Relaxed structures from a DFT study of these cases:
- interstitial S in NiAl (Pm-3m)
- a neutral Al vacancy in NiAl (Pm-3m); reconstructed, with one Ni atom moved from its own site to a site of Al
- S trapped at a vacancy of Al in NiAl (Pm-3m)
- a neutral Ni vacancy in NiAl (Pm-3m)
- S trapped at a vacancy of Ni in NiAl (Pm-3m)
- S migration by the interstitial mechanism in NiAl (Pm-3m)

They can include metastable forms, forms that only their symmetry keeps from distorting, and reference structures, such as a clean host or a free molecule. Many lattices were held, and may come from another functional. Learned potentials proposed many of the starting structures, and made any amorphous part.

A supercell (54 Al, 54 Ni and 1 S atoms), relaxed in r2SCAN:
109
Lattice="8.5857 0 8.5857 0 8.5857 8.5857 -8.5857 0 8.5857" pbc="T T T"
Ni -0.027 0.046 2.86
Ni -0.009 2.828 2.864
Al -1.459 1.435 4.339
Al 1.232 1.453 4.858
Ni 5.72 0.008 5.731
Ni -2.859 2.873 5.734
Ni 2.895 2.873 5.809
Ni -0.092 3.003 5.825
Al -4.284 1.431 7.124
Al -1.426 1.432 7.174
Al 4.301 1.431 7.185
Al -1.471 4.324 7.204
Al 1.432 4.304 7.185
Al 1.429 1.431 7.338
Ni -2.866 0.007 8.578
Ni -2.868 2.855 8.585
Ni -0.032 2.899 8.615
Ni 2.89 2.886 8.611
Ni -0.016 5.723 8.589
Al -7.347 1.453 9.455
Al -4.304 1.426 9.996
Al -1.44 1.43 10.025
Al 4.287 1.433 10.025
Al 7.128 1.437 9.972
Al -4.252 4.338 9.963
Al -1.441 4.303 10.035
Al 1.428 4.295 10.024
Al 4.304 4.285 10.023
Al 1.429 7.133 9.973
Al -1.426 7.167 10.033
Al 1.426 1.431 10.052
Ni 5.73 0.023 11.448
Ni 5.726 2.844 11.449
Ni -2.895 2.856 11.447
Ni -0.026 2.871 11.447
Ni 2.87 2.895 11.448
Ni -5.591 3.174 11.446
Ni -5.72 5.729 11.448
Ni -2.849 5.746 11.448
Ni 0.01 5.744 11.447
Ni 2.877 5.712 11.447
Ni 5.737 5.702 11.447
Ni 3.054 8.24 11.445
S -6.669 1.383 11.451
Al 1.427 1.432 12.845
Al -4.305 1.427 12.898
Al -1.441 1.431 12.87
Al 4.288 1.432 12.871
Al -7.166 4.321 12.928
Al -4.253 4.337 12.932
Al -1.441 4.303 12.86
Al 1.428 4.295 12.871
Al 4.303 4.287 12.873
Al 7.157 4.286 12.861
Al 1.428 7.133 12.921
Al -4.285 7.162 12.868
Al -1.426 7.166 12.861
Al 4.346 7.1 12.953
Ni -2.869 2.855 14.309
Ni -0.031 2.899 14.28
Ni 2.891 2.887 14.284
Ni -5.72 5.728 14.322
Ni -2.855 5.75 14.293
Ni -0.016 5.722 14.307
Ni 2.865 5.72 14.327
Ni 5.736 5.696 14.307
Ni 8.565 5.729 14.314
Ni -5.697 8.563 14.282
Ni -2.857 8.579 14.317
Ni -0.073 8.455 14.405
Ni 2.885 8.578 14.397
Al 1.429 1.432 15.559
Al -1.427 1.432 15.721
Al -4.281 4.307 15.75
Al -1.47 4.322 15.692
Al 1.433 4.304 15.711
Al 4.306 4.309 15.731
Al -7.153 7.143 15.71
Al -4.281 7.142 15.724
Al 7.118 7.131 15.706
Al -1.468 7.128 15.776
Al 1.433 7.143 15.772
Al 4.305 7.143 15.756
Ni 2.897 2.875 17.087
Ni -0.09 2.999 17.07
Ni 8.515 8.459 17.077
Ni -5.7 8.576 17.083
Ni -2.859 2.871 17.161
Ni -5.721 5.718 17.154
Ni -2.849 5.693 17.174
Ni -0.02 5.727 17.168
Ni 2.865 5.728 17.16
Ni 5.73 5.753 17.187
Ni -0.031 8.549 17.197
Ni 2.888 8.563 17.2
Ni 5.728 8.58 17.166
Al -4.238 7.098 18.526
Al -1.429 4.284 18.62
Al 1.419 4.321 18.554
Al -1.439 7.144 18.615
Al 1.426 7.155 18.61
Al 4.301 7.162 18.613
Ni 0.006 5.712 20.034
Ni -2.883 8.582 20.033
Ni -0.031 8.577 20.034
Ni 2.869 8.557 20.034
Al -1.439 7.144 21.452
Al 1.426 7.154 21.458
Ni -0.031 8.55 22.87

A supercell (54 Al, 54 Ni and 1 S atoms), relaxed in r2SCAN:
109
Lattice="8.5857 0 8.5857 0 8.5857 8.5857 -8.5857 0 8.5857" pbc="T T T"
Ni 0.036 2.861 2.991
Al -1.432 1.435 4.29
Al 1.455 1.381 4.322
Ni -2.852 0.043 5.731
Ni -0.007 0 5.713
Ni -2.857 2.862 5.725
Ni 0.017 2.862 5.699
Ni 2.856 2.862 5.726
Al 4.283 1.427 7.137
Al -4.29 1.429 7.151
Al 1.431 1.439 7.152
Al -1.431 1.452 7.153
Al -1.431 4.271 7.153
Al 1.431 4.284 7.152
Ni 2.882 0.013 8.548
Ni -2.873 0.002 8.583
Ni -0.024 0.032 8.563
Ni -5.566 2.862 8.603
Ni -2.882 2.862 8.601
Ni -0.015 2.862 8.575
Ni 2.895 2.862 8.574
Ni -0.024 5.691 8.564
Ni -0.007 8.485 8.579
Al -4.265 1.382 10.042
Al -1.433 1.439 10.02
Al 4.293 1.44 10.011
Al 7.148 1.41 9.988
Al 1.428 1.463 10.016
Al -4.266 4.342 10.042
Al -1.434 4.284 10.021
Al 1.429 4.26 10.016
Al 4.293 4.284 10.01
Al 1.43 6.981 10.017
Al -1.45 7.123 10.01
Al -7.012 0.886 10.172
Ni 5.724 0.019 11.439
Ni -2.861 2.862 11.446
Ni 5.761 2.862 11.422
Ni 5.725 5.704 11.439
Ni -0.036 0.013 11.47
Ni 2.888 0.034 11.478
Ni -5.717 2.861 11.458
Ni -0.015 2.862 11.486
Ni 2.863 2.862 11.451
Ni -2.863 5.745 11.465
Ni -0.036 5.711 11.47
Ni 2.889 5.689 11.478
Ni -0.087 8.512 11.468
Ni -5.586 5.834 11.585
Ni 3.002 8.476 11.587
Al -4.288 1.447 12.885
Al -1.449 1.428 12.873
Al 1.424 1.439 12.883
Al 4.296 1.463 12.885
Al -7.131 4.342 12.907
Al -4.289 4.277 12.885
Al -1.449 4.297 12.873
Al 1.423 4.284 12.884
Al 4.297 4.261 12.885
Al 7.155 4.289 12.875
Al 1.428 7.132 12.875
Al 4.328 7.074 12.914
Al -4.26 7.235 12.913
Al -1.452 7.155 12.896
Ni 2.855 0.017 14.315
Ni -2.874 2.862 14.3
Ni -0.041 2.862 14.289
Ni -5.706 5.747 14.309
Ni 2.855 5.706 14.315
Ni 5.735 5.681 14.317
Ni -2.9 5.759 14.274
Ni -0.004 5.754 14.298
Ni 2.881 8.563 14.309
Ni 5.687 8.551 14.274
Ni 2.832 2.862 14.352
Al -1.518 1.296 15.656
Al 1.399 1.411 15.738
Al -4.303 4.298 15.723
Al 1.399 4.314 15.738
Al 4.296 4.295 15.737
Al -1.519 4.428 15.655
Al -7.164 7.122 15.724
Al 7.139 7.118 15.728
Al -4.276 7.156 15.724
Al -1.447 7.191 15.727
Al 1.422 7.188 15.723
Al 4.31 7.153 15.724
Ni -0.39 2.862 16.799
Ni -2.89 2.862 17.128
Ni -5.704 5.71 17.134
Ni 2.875 5.798 17.09
Ni -5.711 8.512 17.09
Ni 5.714 5.721 17.17
Ni -2.875 5.753 17.173
Ni -0.008 5.824 17.163
Ni 5.711 8.558 17.173
S 1.077 2.861 18.205
Al -1.437 4.314 18.573
Al -4.297 7.133 18.6
Al -1.45 7.187 18.596
Al 4.288 7.177 18.599
Al 1.43 7.328 18.602
Al 1.572 4.836 18.756
Ni -0.087 5.798 20.053
Ni -2.863 8.565 20.052
Al -1.452 7.154 21.482
Al 1.427 7.177 21.461
Ni -0.007 5.723 22.885
Ni -0.004 8.556 22.883

A supercell (53 Al, 54 Ni and 1 S atoms), relaxed in r2SCAN:
108
Lattice="8.5857 0 8.5857 0 8.5857 8.5857 -8.5857 0 8.5857" pbc="T T T"
Ni 0.025 0.024 2.887
Ni 2.841 0.018 2.879
Ni 0.018 2.841 2.881
Al -1.497 1.435 4.294
S 1.391 1.393 4.277
Ni 0.022 0.025 5.703
Ni 2.846 0.018 5.711
Ni 0.021 2.841 5.704
Ni 2.851 2.852 5.712
Al -1.423 4.285 7.145
Al -4.293 1.431 7.156
Al -1.429 1.432 7.154
Al 1.435 1.434 7.213
Al 4.29 1.433 7.154
Al 1.431 4.29 7.153
Ni -2.863 0 8.586
Ni 5.722 0 8.586
Ni -2.862 2.863 8.586
Ni -0.004 2.866 8.594
Ni 2.866 2.868 8.596
Ni 5.724 2.863 8.586
Ni -2.861 5.724 8.587
Ni -0.002 5.723 8.585
Ni 2.863 5.725 8.586
Al -7.153 1.433 9.956
Al -4.295 1.431 10.019
Al -1.43 1.431 10.016
Al 1.431 1.431 10.029
Al 4.292 1.431 10.016
Al 7.155 1.43 10.018
Al -4.3 4.286 10.025
Al -1.434 4.297 10.013
Al 1.43 4.293 10.016
Al 4.297 4.298 10.013
Al -1.423 7.164 10.027
Al 1.43 7.156 10.017
Ni -2.85 2.866 11.443
Ni -0.003 2.864 11.445
Ni 2.864 2.866 11.445
Ni 5.712 2.866 11.442
Ni -2.862 5.723 11.45
Ni -0.005 5.714 11.443
Ni 2.866 5.714 11.441
Ni 5.724 5.724 11.45
Ni -5.737 2.848 11.464
Al -4.24 1.432 12.88
Al -1.418 1.432 12.88
Al 1.431 1.432 12.88
Al 4.276 1.431 12.879
Al -7.152 4.347 12.879
Al -4.295 4.291 12.88
Al -1.432 4.295 12.88
Al 1.43 4.278 12.879
Al 4.294 4.296 12.879
Al 7.157 4.29 12.879
Al 1.433 7.09 12.878
Al -4.291 7.153 12.879
Al -1.43 7.157 12.879
Al 4.291 7.158 12.879
Ni -2.85 2.867 14.317
Ni -0.002 2.864 14.315
Ni 2.864 2.866 14.315
Ni 5.711 2.868 14.316
Ni -5.72 5.734 14.316
Ni -2.862 5.724 14.309
Ni -0.003 5.716 14.315
Ni 2.865 5.715 14.316
Ni 5.724 5.724 14.308
Ni 8.582 5.734 14.314
Ni -5.722 8.582 14.314
Ni -2.872 8.582 14.314
Al -1.431 1.431 15.742
Al 1.431 1.43 15.728
Al -4.299 4.287 15.734
Al -1.434 4.298 15.745
Al 1.431 4.294 15.742
Al 4.296 4.298 15.746
Al -7.156 7.155 15.742
Al -4.288 7.152 15.745
Al -1.422 7.164 15.732
Al 1.43 7.158 15.74
Al 4.286 7.162 15.732
Al 7.151 7.152 15.745
Ni -0.004 2.866 17.164
Ni 2.866 2.867 17.163
Ni -2.861 5.725 17.172
Ni -0.001 5.724 17.173
Ni 2.862 5.725 17.173
Ni -5.719 8.581 17.162
Ni -0.004 8.584 17.181
Ni 2.867 8.581 17.182
Ni 8.581 8.582 17.163
Al -1.423 4.286 18.613
Al 1.43 4.291 18.606
Al -4.3 7.163 18.612
Al -1.434 7.153 18.6
Al 1.43 7.156 18.602
Al 4.297 7.152 18.6
Ni -0.003 5.734 20.03
Ni 2.865 5.734 20.029
Ni -2.852 8.584 20.03
Ni -0.002 8.585 20.033
Ni 2.863 8.583 20.031
Ni 5.714 8.583 20.03
Al -1.433 7.153 21.465
Al 1.431 7.168 21.465
Ni -2.853 8.583 22.9
Ni -0.003 8.583 22.897

A supercell (54 Al, 53 Ni and 1 S atoms), relaxed in r2SCAN:
108
Lattice="8.5857 0 8.5857 0 8.5857 8.5857 -8.5857 0 8.5857" pbc="T T T"
S 0.005 0.003 0.046
Ni -2.834 0.001 2.844
Ni 2.836 0 2.845
Ni 0.001 2.836 2.845
Ni 0.001 0 2.944
Al -1.436 1.437 4.314
Al 1.437 1.437 4.314
Ni -2.861 0 5.73
Ni 0.001 0 5.739
Ni 2.863 0 5.73
Ni -2.863 2.864 5.729
Ni 0.001 2.863 5.73
Ni 2.864 2.864 5.729
Ni -5.752 0 5.759
Ni 5.755 0.001 5.76
Ni 0 5.754 5.76
Al -4.277 1.438 7.155
Al -1.427 1.428 7.165
Al 1.428 1.428 7.165
Al 4.278 1.438 7.155
Al -1.437 4.278 7.155
Al 1.438 4.278 7.155
Ni -5.64 0 8.592
Ni -2.855 0 8.593
Ni 0.001 0 8.596
Ni 2.857 0 8.593
Ni 5.641 0.001 8.592
Ni -5.75 2.836 8.592
Ni 5.752 2.835 8.592
Ni -2.864 2.865 8.593
Ni 0.001 2.857 8.593
Ni 2.865 2.865 8.593
Ni 0.001 5.641 8.593
Ni -2.833 5.752 8.592
Ni 2.835 5.752 8.591
Al -4.276 1.438 10.032
Al -1.427 1.428 10.024
Al 1.429 1.428 10.024
Al 4.278 1.438 10.032
Al -4.292 4.293 10.012
Al -1.437 4.277 10.032
Al 1.438 4.277 10.032
Al 4.294 4.294 10.011
Al -7.112 1.474 10.064
Al 7.113 1.475 10.064
Al -1.473 7.113 10.064
Al 1.475 7.112 10.065
Ni 0.001 5.751 11.43
Ni -2.863 0 11.458
Ni 0.001 0 11.454
Ni 2.865 0 11.458
Ni -5.698 2.887 11.479
Ni -2.864 2.865 11.459
Ni 0.001 2.864 11.458
Ni 2.866 2.865 11.459
Ni 5.7 2.887 11.479
Ni -5.72 5.722 11.459
Ni -2.886 5.699 11.479
Ni 2.888 5.699 11.479
Ni 5.722 5.722 11.459
Al -4.292 1.419 12.888
Al -1.437 1.439 12.872
Al 1.439 1.438 12.872
Al 4.293 1.419 12.887
Al -7.167 4.294 12.887
Al -4.292 4.293 12.889
Al -1.417 4.293 12.887
Al 1.419 4.293 12.887
Al 4.294 4.294 12.889
Al 7.168 4.294 12.887
Al -1.436 7.149 12.9
Al 1.438 7.149 12.9
Al -4.292 7.168 12.887
Al 4.294 7.168 12.887
Ni 0.001 0 14.233
Ni 0.001 2.833 14.345
Ni -2.883 2.884 14.297
Ni 2.885 2.885 14.297
Ni -5.701 5.702 14.297
Ni -2.863 5.723 14.315
Ni 0.001 5.724 14.315
Ni 2.864 5.723 14.315
Ni 5.703 5.703 14.297
Al -1.464 1.466 15.713
Al 1.467 1.467 15.712
Al -1.437 4.309 15.741
Al 1.438 4.309 15.741
Al -7.119 7.12 15.713
Al -4.277 7.149 15.741
Al 4.279 7.149 15.741
Al 7.122 7.121 15.714
Al -4.292 4.293 15.76
Al 4.294 4.294 15.76
Al -1.427 7.159 15.75
Al 1.428 7.159 15.75
Ni 0.001 2.947 17.178
Ni -2.864 5.721 17.179
Ni 0.001 5.73 17.179
Ni 2.866 5.721 17.179
Al -1.437 4.309 18.617
Al 1.438 4.309 18.618
Al -4.276 7.149 18.617
Al 4.278 7.149 18.617
Al -1.427 7.159 18.61
Al 1.429 7.159 18.61
Ni 0.001 5.723 20.044
Al -1.437 7.148 21.458
Al 1.439 7.148 21.458
